Relaxed point defects in Sr9Sn3O2 (P-3m1)

Each is one defect in a periodic cell, named by the atoms that it adds and removes. Nearby atoms may have rearranged, and its site needn't be the most stable one. Unless it was free, the lattice is the bulk crystal's, which may come from another functional.

One interstitial Br atom (BrO8Sn12Sr36, charge -1), relaxed in r2SCAN:
57
Lattice="-7.3854 0 9.0531 -7.3854 0 -9.0531 0 -12.7919 0" pbc="T T T"
Sr -7.335 -6.215 -8.832
O -7.416 -8.499 -7.455
Sr -7.446 -10.687 -6.176
Sr -9.43 -7.649 -6.204
Sr -9.132 -1.275 -6.212
Sn -7.344 -4.224 -6.011
Sr -5.351 -1.06 -5.987
Sr -5.81 -7.473 -5.843
Sr -9.545 -11.813 -3.178
Sr -9.002 -5.299 -3.115
Sn -7.338 -8.479 -2.993
Sr -3.518 -8.543 -3.013
Sr -7.346 -2.155 -3.011
Sn -3.684 -2.184 -3.035
Sn -11.015 -2.146 -3.024
Sr -5.675 -11.513 -2.903
Sr -10.966 -8.406 -2.809
Sr -5.397 -5.229 -2.842
O -11.048 -10.631 -1.516
O -3.635 -10.6 -1.547
O -7.329 -4.244 -1.5
Sr -8.997 -9.71 -0.288
Sr -1.59 -9.565 -0.162
Sr -9.326 -3.23 -0.159
Sr -1.957 -3.174 -0.168
Sn -7.431 -0.102 -0.212
Sn -0.065 -12.759 -0.076
Sr -11.162 -12.725 -0.051
Sn -3.631 -6.34 -0.06
Sr -3.698 -12.69 0.043
Sr -5.291 -9.272 -0.001
Sn -10.953 -6.245 -0.008
Sr -5.632 -3.05 0.047
Sr -7.356 -6.311 0.063
Sr -13.009 -3.065 0.104
Sr -12.733 -9.431 0.181
O -7.375 -8.596 1.344
O -11.063 -2.13 1.452
O -3.691 -2.13 1.462
Sr -7.197 -10.987 2.361
Sr -9.505 -7.683 2.524
Sr -3.756 -4.367 2.843
Sr -9.153 -1.244 2.822
Sn -11.352 -10.788 2.921
Sr -11.019 -4.288 2.928
Sn -3.788 -10.663 2.957
Sn -7.346 -4.257 2.996
Sr -5.282 -1.164 3.193
Sr -5.983 -7.614 3.363
Br -8.378 -9.578 4.508
Sr -9.576 -11.983 5.918
Sr -8.92 -5.358 6.004
Sr -5.791 -11.248 6.115
Sr -7.297 -2.091 6.12
Sr -5.379 -5.132 6.247
Sn -6.809 -8.013 6.736
O -7.344 -4.117 7.614

One interstitial Br atom (BrO8Sn12Sr36, charge +1), relaxed in r2SCAN:
57
Lattice="-7.3854 0 9.0531 -7.3854 0 -9.0531 0 -12.7919 0" pbc="T T T"
O -7.355 -8.44 -7.618
Sr -7.347 -10.429 -6.221
Sr -9.223 -7.447 -6.16
Sr -9.338 -1.208 -6.237
Sr -5.297 -1.148 -6.187
Sr -5.588 -7.379 -6.085
Sn -7.358 -4.22 -6.061
Br -7.356 -12.772 -4.539
Sr -11.09 -8.533 -2.995
Sn -7.35 -8.527 -3.02
Sr -3.642 -8.533 -2.996
Sr -9.126 -5.378 -2.993
Sn -11.028 -2.114 -3.03
Sn -3.673 -2.117 -3.026
Sr -9.423 -11.602 -2.907
Sr -5.496 -5.32 -2.921
Sr -7.377 -2.335 -2.862
Sr -5.387 -11.572 -2.804
O -11.093 -10.607 -1.458
O -7.351 -4.318 -1.459
O -3.619 -10.609 -1.449
Sr -1.772 -9.551 -0.079
Sr -1.868 -3.237 -0.075
Sn -14.738 -12.784 0.01
Sr -11.034 -12.765 -0.011
Sn -7.356 -12.777 -0.035
Sr -3.638 -12.763 -0.004
Sr -9.168 -9.571 -0.013
Sr -12.854 -9.511 -0.015
Sn -11.038 -6.371 -0.02
Sr -7.336 -6.387 0.018
Sn -3.661 -6.375 -0.02
Sr -12.906 -3.181 -0.028
Sr -9.236 -3.242 -0.012
Sr -5.53 -3.185 0.028
Sr -5.459 -9.512 0.062
O -10.998 -2.142 1.429
O -3.714 -2.138 1.435
O -7.359 -8.519 1.485
Sr -7.365 -10.609 2.943
Sr -9.205 -7.51 2.937
Sr -3.706 -4.238 2.943
Sr -9.171 -1.097 2.91
Sn -11.066 -10.646 2.992
Sn -3.644 -10.646 2.999
Sr -5.617 -7.455 3.013
Sr -11.017 -4.229 2.957
Sn -7.364 -4.241 2.994
Sr -5.465 -1.066 2.993
Sr -9.271 -11.69 6.039
Sn -7.342 -8.506 6.027
Sr -9.105 -5.32 6.025
Sr -5.542 -11.66 6.112
Sr -5.524 -5.234 6.079
Sr -7.351 -2.164 6.069
O -7.359 -4.237 7.552
Sr -7.364 -6.362 9.02

One interstitial Br atom (BrO8Sn12Sr36, atomic moments summing to 0.4 μB), relaxed in r2SCAN:
57
Lattice="-7.3854 0 9.0531 -7.3854 0 -9.0531 0 -12.7919 0" pbc="T T T"
Sr -7.353 -6.204 -8.886
O -7.418 -8.509 -7.507
Sr -9.45 -7.651 -6.295
Sr -7.406 -10.657 -6.151
Sr -9.129 -1.246 -6.216
Sn -7.357 -4.207 -6.051
Sr -5.35 -1.038 -6.003
Sr -5.856 -7.399 -5.906
Sr -9.499 -11.832 -3.176
Sr -8.968 -5.322 -3.16
Sr -3.861 -8.585 -3.033
Sn -7.33 -8.515 -3.011
Sr -7.372 -2.164 -2.995
Sn -3.705 -2.171 -3.041
Sn -11.014 -2.115 -3.04
Sr -10.828 -8.486 -2.909
Sr -5.696 -11.606 -2.835
Sr -5.373 -5.186 -2.842
O -10.992 -10.67 -1.504
O -3.657 -10.615 -1.541
O -7.337 -4.261 -1.505
Sr -8.989 -9.729 -0.253
Sr -1.556 -9.555 -0.257
Sr -9.335 -3.285 -0.16
Sr -1.973 -3.179 -0.194
Sr -11.104 -12.778 -0.055
Sn -3.629 -6.379 -0.097
Sn -11.044 -6.302 -0.055
Sn -7.402 -0.075 -0.104
Sr -7.338 -6.361 0.026
Sr -3.668 -12.687 0.059
Sr -5.302 -9.379 0.117
Sr -5.654 -3.06 0.068
Sr -13.033 -3.044 0.084
Sr -12.678 -9.483 0.198
O -7.398 -8.58 1.412
O -11.066 -2.158 1.444
O -3.686 -2.12 1.446
Sr -9.521 -7.637 2.544
Sr -7.397 -10.902 2.568
Sr -3.725 -4.333 2.817
Sr -9.148 -1.288 2.812
Sn -11.241 -10.795 2.911
Sr -11.057 -4.282 2.924
Sn -3.787 -10.658 3.002
Sn -7.361 -4.292 2.983
Sr -5.301 -1.106 3.149
Sr -5.915 -7.551 3.339
Br -8.473 -9.308 4.83
Sr -9.601 -11.964 5.885
Sr -8.909 -5.416 5.979
Sr -7.336 -2.086 6.102
Sr -5.706 -11.313 6.161
Sr -5.34 -5.046 6.181
Sn -6.567 -7.987 6.715
O -7.359 -4.122 7.583
Sn -7.437 -12.738 8.971
